Relaxed surfaces of Lu2NiGe6 (C2/m)

Miller indices refer to the conventional cell with roughly a = 8.0 Å, b = 8.0 Å, c = 10.8 Å, beta = 100.5°. A slab's termination, or an adsorbate's site, needn't be the most stable one. Unless it was free, the lattice is the bulk crystal's, which may come from another functional.

A (001) slab (12 Ge, 4 Lu and 2 Ni atoms), relaxed in r2SCAN+rVV10:
18
Lattice="5.5565 0 0 -0.057 5.5562 0 0 0 23.2329" pbc="T T F"
Ge 3.493 0.87 7.41
Ge 0.834 3.502 7.41
Ge 3.307 3.342 7.894
Ge 1.059 1.07 8.107
Ni 4.913 4.964 8.549
Lu 4.815 2.115 10.069
Lu 2.066 4.837 10.069
Ge 2.039 2.06 10.555
Ge 4.799 4.848 10.892
Ge 0.701 0.708 12.341
Ge 3.46 3.496 12.677
Lu 3.434 0.719 13.164
Lu 0.684 3.441 13.164
Ni 0.586 0.592 14.684
Ge 4.441 4.486 15.126
Ge 2.192 2.215 15.339
Ge 4.666 2.054 15.823
Ge 2.006 4.686 15.823

A (11-1) slab (24 Ge, 8 Lu and 4 Ni atoms), relaxed in r2SCAN+rVV10 with the first 18 atoms held:
36
Lattice="5.5565 0 0 -1.4226 11.2672 0 0 0 23.9028" pbc="T T F"
Ge -0.624 7.862 10.413
Ge 1.93 7.852 10.409
Ge 0.664 11.213 10.477
Lu 3.422 10.46 10.738
Lu 0.655 2.866 10.793
Ge 3.413 2.114 11.054
Ge 2.147 5.475 11.122
Ge 4.701 5.465 11.118
Ge -0.658 8.801 12.788
Ge 1.898 8.803 12.78
Ge 4.784 1.168 12.923
Ni 0.635 5.064 12.9
Lu 2.022 0.229 13.333
Lu 3.42 3.89 13.359
Ge 0.658 2.951 13.768
Ni 3.385 10.322 13.792
Ge 2.122 6.583 13.911
Ge 4.678 6.585 13.903
Ge -0.642 6.818 7.736
Ge 3.194 10.486 7.719
Ge 1.929 6.812 7.781
Ni 0.678 2.958 8.204
Lu 0.609 9.405 8.234
Ge 0.794 0.753 8.318
Lu 3.531 1.808 8.278
Ni 3.43 8.386 8.635
Ge 2.207 4.532 8.702
Ge 4.704 4.553 8.684
Ge -0.73 9.966 15.675
Ge 1.949 9.977 15.722
Lu 4.748 1.283 15.811
Ge 1.977 2.091 15.757
Lu 0.624 4.94 15.883
Ge 3.427 4.023 16.3
Ge -0.86 7.499 16.3
Ge 2.073 7.509 16.305

A (110) slab (24 Ge, 8 Lu and 4 Ni atoms), relaxed in r2SCAN+rVV10 with the first 14 atoms held:
36
Lattice="5.5565 0 0 -1.3656 10.5551 0 0 0 25.731" pbc="T T F"
Ge -0.601 6.154 10.708
Ge 1.955 6.159 10.702
Ge 3.413 0.442 11.435
Lu 0.655 1.226 11.575
Ni 3.442 6.99 12.327
Lu 0.656 8.238 12.501
Ge 3.418 9.258 12.603
Ge 2.147 3.34 13.138
Ge 4.701 3.334 13.128
Ge -0.624 5.769 13.685
Ge 1.93 5.762 13.676
Ge -0.707 10.4 14.211
Lu 3.42 0.865 14.313
Ni 0.635 2.113 14.487
Ge 2.182 4.207 7.884
Ge 4.731 4.175 7.851
Ge -0.621 6.67 8.169
Ge 1.974 6.7 8.187
Ge 0.523 0.467 8.644
Lu 3.427 1.625 8.836
Ni 0.687 2.757 8.965
Lu 3.492 8.631 9.751
Ge 0.735 9.514 9.779
Ge 2.179 3.665 10.591
Ge 4.737 3.67 10.586
Lu 3.432 7.88 15.229
Ge 0.691 8.719 15.297
Ge 2.088 2.867 16.243
Ge 1.882 5.374 16.248
Ge 4.735 2.877 16.28
Ge -0.66 5.372 16.257
Lu 0.563 0.471 16.986
Ge 1.971 10.194 16.999
Ni 3.371 6.603 17.495
Lu 0.627 7.595 17.811
Ge 3.535 8.722 18.286
